Relaxed structures from a DFT study of an ordered alloy with Ga on 1 of 16 Si sites in Si (Fd-3m); neutral Si15Ga cell of symmetry F-43m, in tension along [111]

They can include metastable forms, forms that only their symmetry keeps from distorting, and reference structures, such as a clean host or a free molecule. Many lattices were held, and may come from another functional.

The crystal with its guest (Si15Ga), relaxed in r2SCAN with its tensile strain held at 1% and its other strains free:
{"group": "R3m", "cell": {"a": 7.696, "c": 19.091}, "sites": [["Ga", "3a", 0, 0, 0.999], ["Si", "3a", 0, 0, 0.3753], ["Si", "3a", 0, 0, 0.4998], ["Si", "3a", 0, 0, 0.8744], ["Si", "9b", 0.0002, 0.5001, 0.8752], ["Si", "9b", 0.0016, 0.5008, 0.4994], ["Si", "9b", 0.0025, 0.5013, 0.376], ["Si", "9b", 0.1673, 0.3346, 0.3333]]}

The crystal with its guest (Si15Ga), relaxed in r2SCAN with its tensile strain held at 2.5% and its other strains free:
{"group": "R3m", "cell": {"a": 7.67, "c": 19.374}, "sites": [["Ga", "3a", 0, 0, 0.0023], ["Si", "3a", 0, 0, 0.1252], ["Si", "3a", 0, 0, 0.5005], ["Si", "3a", 0, 0, 0.6243], ["Si", "9b", 0.0012, 0.5006, 0.0005], ["Si", "9b", 0.1668, 0.3335, 0.4577], ["Si", "9b", 0.1675, 0.3351, 0.8344], ["Si", "9b", 0.1678, 0.3357, 0.9567]]}

The crystal with its guest (Si15Ga), relaxed in r2SCAN with its tensile strain held at 5% and its other strains free:
{"group": "R3m", "cell": {"a": 7.632, "c": 19.847}, "sites": [["Ga", "3a", 0, 0, 0.0038], ["Si", "3a", 0, 0, 0.1248], ["Si", "3a", 0, 0, 0.501], ["Si", "3a", 0, 0, 0.6237], ["Si", "9b", 0.0011, 0.5006, 0.001], ["Si", "9b", 0.1668, 0.3336, 0.4573], ["Si", "9b", 0.1676, 0.3353, 0.8349], ["Si", "9b", 0.1677, 0.3354, 0.9558]]}

The crystal with its guest (Si15Ga), relaxed in r2SCAN with its tensile strain held at 7.5% and its other strains free:
{"group": "R3m", "cell": {"a": 7.602, "c": 20.319}, "sites": [["Ga", "3a", 0, 0, 0.0048], ["Si", "3a", 0, 0, 0.1246], ["Si", "3a", 0, 0, 0.5011], ["Si", "3a", 0, 0, 0.6233], ["Si", "9b", 0.0012, 0.5006, 0.0013], ["Si", "9b", 0.1668, 0.3337, 0.4571], ["Si", "9b", 0.1675, 0.3351, 0.9552], ["Si", "9b", 0.1676, 0.3352, 0.8352]]}

The crystal with its guest (Si15Ga), relaxed in r2SCAN with its tensile strain held at 10% and its other strains free:
{"group": "R3m", "cell": {"a": 7.583, "c": 20.792}, "sites": [["Ga", "3a", 0, 0, 0.9945], ["Si", "3a", 0, 0, 0.3769], ["Si", "3a", 0, 0, 0.4989], ["Si", "3a", 0, 0, 0.8753], ["Si", "9b", 0.0004, 0.5002, 0.8763], ["Si", "9b", 0.0015, 0.5007, 0.3784], ["Si", "9b", 0.0018, 0.5009, 0.498], ["Si", "9b", 0.1673, 0.3346, 0.3321]]}

The crystal with its guest (Si15Ga), relaxed in r2SCAN with its tensile strain held at 12.5% and its other strains free:
{"group": "R3m", "cell": {"a": 7.568, "c": 21.264}, "sites": [["Ga", "3a", 0, 0, 0.006], ["Si", "3a", 0, 0, 0.1247], ["Si", "3a", 0, 0, 0.5011], ["Si", "3a", 0, 0, 0.6231], ["Si", "9b", 0.0013, 0.5007, 0.0011], ["Si", "9b", 0.1669, 0.3338, 0.4571], ["Si", "9b", 0.1674, 0.3347, 0.9547], ["Si", "9b", 0.1676, 0.3352, 0.8354]]}

The crystal with its guest (Si15Ga), relaxed in r2SCAN with its tensile strain held at 15% and its other strains free:
{"group": "R3m", "cell": {"a": 7.558, "c": 21.737}, "sites": [["Ga", "3a", 0, 0, 0.006], ["Si", "3a", 0, 0, 0.1248], ["Si", "3a", 0, 0, 0.501], ["Si", "3a", 0, 0, 0.6233], ["Si", "9b", 0.0014, 0.5007, 0.0008], ["Si", "9b", 0.1669, 0.3338, 0.4576], ["Si", "9b", 0.1675, 0.3349, 0.9546], ["Si", "9b", 0.1677, 0.3354, 0.8353]]}

The crystal with its guest (Si15Ga), relaxed in r2SCAN with its tensile strain held at 17.5% and its other strains free:
{"group": "R3m", "cell": {"a": 7.551, "c": 22.209}, "sites": [["Ga", "3a", 0, 0, 0.9938], ["Si", "3a", 0, 0, 0.3765], ["Si", "3a", 0, 0, 0.4994], ["Si", "3a", 0, 0, 0.8749], ["Si", "9b", 0.0006, 0.5003, 0.875], ["Si", "9b", 0.0018, 0.5009, 0.3788], ["Si", "9b", 0.0021, 0.5011, 0.4983], ["Si", "9b", 0.1674, 0.3347, 0.333]]}

The crystal with its guest (Si15Ga), relaxed in r2SCAN with its tensile strain held at 22.5% and its other strains free:
{"group": "R3m", "cell": {"a": 7.527, "c": 23.154}, "sites": [["Ga", "3a", 0, 0, 0.0062], ["Si", "3a", 0, 0, 0.126], ["Si", "3a", 0, 0, 0.5001], ["Si", "3a", 0, 0, 0.6236], ["Si", "9b", 0.0007, 0.5003, 0.9986], ["Si", "9b", 0.1671, 0.3341, 0.4608], ["Si", "9b", 0.1678, 0.3357, 0.8346], ["Si", "9b", 0.1686, 0.3373, 0.9541]]}

The crystal with its guest (Si15Ga), relaxed in r2SCAN with its tensile strain held at 20% and its other strains free:
{"group": "R3m", "cell": {"a": 7.539, "c": 22.682}, "sites": [["Ga", "3a", 0, 0, 0.0063], ["Si", "3a", 0, 0, 0.1255], ["Si", "3a", 0, 0, 0.5004], ["Si", "3a", 0, 0, 0.6236], ["Si", "9b", 0.0011, 0.5006, 0.9995], ["Si", "9b", 0.167, 0.334, 0.4594], ["Si", "9b", 0.1678, 0.3356, 0.8348], ["Si", "9b", 0.168, 0.3361, 0.9544]]}

The crystal with its guest (Si15Ga), relaxed in PBEsol with its tensile strain held at 1% and its other strains free:
{"group": "R3m", "cell": {"a": 7.687, "c": 19.072}, "sites": [["Ga", "3a", 0, 0, 0.0009], ["Si", "3a", 0, 0, 0.1254], ["Si", "3a", 0, 0, 0.5003], ["Si", "3a", 0, 0, 0.6247], ["Si", "9b", 0.0014, 0.5007, 0.0001], ["Si", "9b", 0.1668, 0.3336, 0.4581], ["Si", "9b", 0.1675, 0.3351, 0.834], ["Si", "9b", 0.1677, 0.3354, 0.9574]]}

The crystal with its guest (Si15Ga), relaxed in PBEsol with its tensile strain held at 2.5% and its other strains free:
{"group": "R3m", "cell": {"a": 7.658, "c": 19.356}, "sites": [["Ga", "3a", 0, 0, 0.0023], ["Si", "3a", 0, 0, 0.1251], ["Si", "3a", 0, 0, 0.5006], ["Si", "3a", 0, 0, 0.6242], ["Si", "9b", 0.0014, 0.5007, 0.0005], ["Si", "9b", 0.1668, 0.3336, 0.4576], ["Si", "9b", 0.1675, 0.3351, 0.9567], ["Si", "9b", 0.1676, 0.3351, 0.8344]]}

The crystal with its guest (Si15Ga), relaxed in PBEsol with its tensile strain held at 5% and its other strains free:
{"group": "R3m", "cell": {"a": 7.615, "c": 19.828}, "sites": [["Ga", "3a", 0, 0, 0.9959], ["Si", "3a", 0, 0, 0.3764], ["Si", "3a", 0, 0, 0.4989], ["Si", "3a", 0, 0, 0.8752], ["Si", "9b", 0.0003, 0.5001, 0.8763], ["Si", "9b", 0.001, 0.5005, 0.3776], ["Si", "9b", 0.0016, 0.5008, 0.4983], ["Si", "9b", 0.1674, 0.3348, 0.3323]]}

The crystal with its guest (Si15Ga), relaxed in PBEsol with its tensile strain held at 7.5% and its other strains free:
{"group": "R3m", "cell": {"a": 7.582, "c": 20.3}, "sites": [["Ga", "3a", 0, 0, 0.9949], ["Si", "3a", 0, 0, 0.3768], ["Si", "3a", 0, 0, 0.4987], ["Si", "3a", 0, 0, 0.8755], ["Si", "9b", 0.0004, 0.5002, 0.8765], ["Si", "9b", 0.0009, 0.5005, 0.3783], ["Si", "9b", 0.0018, 0.5009, 0.498], ["Si", "9b", 0.1674, 0.3348, 0.3319]]}

The crystal with its guest (Si15Ga), relaxed in PBEsol with its tensile strain held at 10% and its other strains free:
{"group": "R3m", "cell": {"a": 7.559, "c": 20.772}, "sites": [["Ga", "3a", 0, 0, 0.9942], ["Si", "3a", 0, 0, 0.377], ["Si", "3a", 0, 0, 0.4986], ["Si", "3a", 0, 0, 0.8754], ["Si", "9b", 0.0004, 0.5002, 0.8767], ["Si", "9b", 0.0005, 0.5003, 0.3786], ["Si", "9b", 0.0017, 0.5008, 0.4978], ["Si", "9b", 0.1675, 0.335, 0.3319]]}

The crystal with its guest (Si15Ga), relaxed in PBEsol with its tensile strain held at 12.5% and its other strains free:
{"group": "R3m", "cell": {"a": 7.54, "c": 21.244}, "sites": [["Ga", "3a", 0, 0, 0.9936], ["Si", "3a", 0, 0, 0.3771], ["Si", "3a", 0, 0, 0.4986], ["Si", "3a", 0, 0, 0.8754], ["Si", "9b", 0.0003, 0.5002, 0.3789], ["Si", "9b", 0.0005, 0.5002, 0.8766], ["Si", "9b", 0.0016, 0.5008, 0.4977], ["Si", "9b", 0.1675, 0.335, 0.3319]]}

The crystal with its guest (Si15Ga), relaxed in PBEsol with its tensile strain held at 15% and its other strains free:
{"group": "R3m", "cell": {"a": 7.526, "c": 21.716}, "sites": [["Ga", "3a", 0, 0, 0.9933], ["Si", "3a", 0, 0, 0.3771], ["Si", "3a", 0, 0, 0.4987], ["Si", "3a", 0, 0, 0.8752], ["Si", "9b", 0.0004, 0.5002, 0.3791], ["Si", "9b", 0.0005, 0.5003, 0.8763], ["Si", "9b", 0.0016, 0.5008, 0.4977], ["Si", "9b", 0.1675, 0.335, 0.3321]]}

The crystal with its guest (Si15Ga), relaxed in PBEsol with its tensile strain held at 17.5% and its other strains free:
{"group": "R3m", "cell": {"a": 7.509, "c": 22.188}, "sites": [["Ga", "3a", 0, 0, 0.0071], ["Si", "3a", 0, 0, 0.1251], ["Si", "3a", 0, 0, 0.5011], ["Si", "3a", 0, 0, 0.623], ["Si", "9b", 0.0016, 0.5008, 0.0008], ["Si", "9b", 0.1669, 0.3339, 0.4576], ["Si", "9b", 0.1671, 0.3341, 0.9541], ["Si", "9b", 0.1674, 0.3347, 0.8355]]}

The crystal with its guest (Si15Ga), relaxed in PBEsol with its tensile strain held at 22.5% and its other strains free:
{"group": "R3m", "cell": {"a": 7.449, "c": 23.132}, "sites": [["Ga", "3a", 0, 0, 0.0075], ["Si", "3a", 0, 0, 0.1257], ["Si", "3a", 0, 0, 0.5013], ["Si", "3a", 0, 0, 0.6225], ["Si", "9b", 0.0003, 0.5001, 0.9998], ["Si", "9b", 0.1669, 0.3339, 0.4597], ["Si", "9b", 0.1674, 0.3349, 0.8355], ["Si", "9b", 0.1689, 0.3378, 0.9527]]}

The crystal with its guest (Si15Ga), relaxed in PBEsol with its tensile strain held at 20% and its other strains free:
{"group": "R3m", "cell": {"a": 7.488, "c": 22.66}, "sites": [["Ga", "3a", 0, 0, 0.0072], ["Si", "3a", 0, 0, 0.1254], ["Si", "3a", 0, 0, 0.501], ["Si", "3a", 0, 0, 0.6229], ["Si", "9b", 0.0012, 0.5006, 0.0002], ["Si", "9b", 0.167, 0.3339, 0.4586], ["Si", "9b", 0.1675, 0.3349, 0.8354], ["Si", "9b", 0.1677, 0.3355, 0.9536]]}

The crystal with its guest (Si15Ga), relaxed in RPBE with its tensile strain held at 1% and its other strains free:
{"group": "R3m", "cell": {"a": 7.787, "c": 19.311}, "sites": [["Ga", "3a", 0, 0, 0.001], ["Si", "3a", 0, 0, 0.126], ["Si", "3a", 0, 0, 0.5002], ["Si", "3a", 0, 0, 0.6247], ["Si", "9b", 0.0013, 0.5006, 0], ["Si", "9b", 0.1667, 0.3334, 0.4581], ["Si", "9b", 0.1675, 0.3349, 0.834], ["Si", "9b", 0.1685, 0.3371, 0.9573]]}

The crystal with its guest (Si15Ga), relaxed in RPBE with its tensile strain held at 2.5% and its other strains free:
{"group": "R3m", "cell": {"a": 7.761, "c": 19.598}, "sites": [["Ga", "3a", 0, 0, 0.9977], ["Si", "3a", 0, 0, 0.3757], ["Si", "3a", 0, 0, 0.4995], ["Si", "3a", 0, 0, 0.8743], ["Si", "9b", 0.0001, 0.5001, 0.8756], ["Si", "9b", 0.0017, 0.5009, 0.499], ["Si", "9b", 0.0035, 0.5017, 0.3768], ["Si", "9b", 0.1673, 0.3345, 0.3329]]}

The crystal with its guest (Si15Ga), relaxed in RPBE with its tensile strain held at 5% and its other strains free:
{"group": "R3m", "cell": {"a": 7.724, "c": 20.076}, "sites": [["Ga", "3a", 0, 0, 0.0039], ["Si", "3a", 0, 0, 0.1253], ["Si", "3a", 0, 0, 0.5009], ["Si", "3a", 0, 0, 0.6237], ["Si", "9b", 0.0012, 0.5006, 0.0009], ["Si", "9b", 0.1668, 0.3335, 0.4574], ["Si", "9b", 0.1676, 0.3352, 0.8348], ["Si", "9b", 0.1682, 0.3364, 0.9557]]}

The crystal with its guest (Si15Ga), relaxed in RPBE with its tensile strain held at 7.5% and its other strains free:
{"group": "R3m", "cell": {"a": 7.696, "c": 20.554}, "sites": [["Ga", "3a", 0, 0, 0.0049], ["Si", "3a", 0, 0, 0.1252], ["Si", "3a", 0, 0, 0.5011], ["Si", "3a", 0, 0, 0.6234], ["Si", "9b", 0.0012, 0.5006, 0.0011], ["Si", "9b", 0.1668, 0.3336, 0.4572], ["Si", "9b", 0.1677, 0.3353, 0.8351], ["Si", "9b", 0.1681, 0.3363, 0.9551]]}

The crystal with its guest (Si15Ga), relaxed in RPBE with its tensile strain held at 10% and its other strains free:
{"group": "R3m", "cell": {"a": 7.679, "c": 21.032}, "sites": [["Ga", "3a", 0, 0, 0.0056], ["Si", "3a", 0, 0, 0.1253], ["Si", "3a", 0, 0, 0.501], ["Si", "3a", 0, 0, 0.6232], ["Si", "9b", 0.0014, 0.5007, 0.0011], ["Si", "9b", 0.1668, 0.3337, 0.4572], ["Si", "9b", 0.1676, 0.3353, 0.8352], ["Si", "9b", 0.168, 0.3359, 0.9548]]}

The crystal with its guest (Si15Ga), relaxed in RPBE with its tensile strain held at 12.5% and its other strains free:
{"group": "R3m", "cell": {"a": 7.664, "c": 21.51}, "sites": [["Ga", "3a", 0, 0, 0.9939], ["Si", "3a", 0, 0, 0.3768], ["Si", "3a", 0, 0, 0.499], ["Si", "3a", 0, 0, 0.8746], ["Si", "9b", 0.0003, 0.5002, 0.876], ["Si", "9b", 0.002, 0.501, 0.4981], ["Si", "9b", 0.0026, 0.5013, 0.3788], ["Si", "9b", 0.1674, 0.3347, 0.3324]]}

The crystal with its guest (Si15Ga), relaxed in RPBE with its tensile strain held at 15% and its other strains free:
{"group": "R3m", "cell": {"a": 7.654, "c": 21.988}, "sites": [["Ga", "3a", 0, 0, 0.0062], ["Si", "3a", 0, 0, 0.1255], ["Si", "3a", 0, 0, 0.5008], ["Si", "3a", 0, 0, 0.6234], ["Si", "9b", 0.0014, 0.5007, 0.0006], ["Si", "9b", 0.1669, 0.3337, 0.4579], ["Si", "9b", 0.1677, 0.3354, 0.8351], ["Si", "9b", 0.1681, 0.3362, 0.9544]]}

The crystal with its guest (Si15Ga), relaxed in RPBE with its tensile strain held at 20% and its other strains free:
{"group": "R3m", "cell": {"a": 7.641, "c": 22.944}, "sites": [["Ga", "3a", 0, 0, 0.9939], ["Si", "3a", 0, 0, 0.3761], ["Si", "3a", 0, 0, 0.4997], ["Si", "3a", 0, 0, 0.8739], ["Si", "9b", 0.0006, 0.5003, 0.8735], ["Si", "9b", 0.0023, 0.5012, 0.4986], ["Si", "9b", 0.0042, 0.5021, 0.3791], ["Si", "9b", 0.1673, 0.3346, 0.3341]]}

The crystal with its guest (Si15Ga), relaxed in RPBE with its tensile strain held at 22.5% and its other strains free:
{"group": "R3m", "cell": {"a": 7.617, "c": 23.422}, "sites": [["Ga", "3a", 0, 0, 0.0062], ["Si", "3a", 0, 0, 0.1266], ["Si", "3a", 0, 0, 0.5012], ["Si", "3a", 0, 0, 0.6228], ["Si", "9b", 0.0002, 0.5001, 0.9974], ["Si", "9b", 0.1671, 0.3342, 0.4624], ["Si", "9b", 0.1682, 0.3364, 0.8354], ["Si", "9b", 0.1704, 0.3407, 0.9526]]}

The crystal with its guest (Si15Ga), relaxed in RPBE with its tensile strain held at 17.5% and its other strains free:
{"group": "R3m", "cell": {"a": 7.647, "c": 22.466}, "sites": [["Ga", "3a", 0, 0, 0.0063], ["Si", "3a", 0, 0, 0.1258], ["Si", "3a", 0, 0, 0.5006], ["Si", "3a", 0, 0, 0.6236], ["Si", "9b", 0.0014, 0.5007, 0], ["Si", "9b", 0.1669, 0.3339, 0.4587], ["Si", "9b", 0.1678, 0.3356, 0.835], ["Si", "9b", 0.1684, 0.3368, 0.9543]]}

The crystal with its guest (Si15Ga), relaxed in RPBE with its tensile strain held at 18.6% and its other strains free:
{"group": "R3m", "cell": {"a": 7.641, "c": 22.676}, "sites": [["Ga", "3a", 0, 0, 0.0064], ["Si", "3a", 0, 0, 0.126], ["Si", "3a", 0, 0, 0.5005], ["Si", "3a", 0, 0, 0.6236], ["Si", "9b", 0.0012, 0.5006, 0.9996], ["Si", "9b", 0.1669, 0.3339, 0.4592], ["Si", "9b", 0.1678, 0.3355, 0.8349], ["Si", "9b", 0.1687, 0.3374, 0.9541]]}
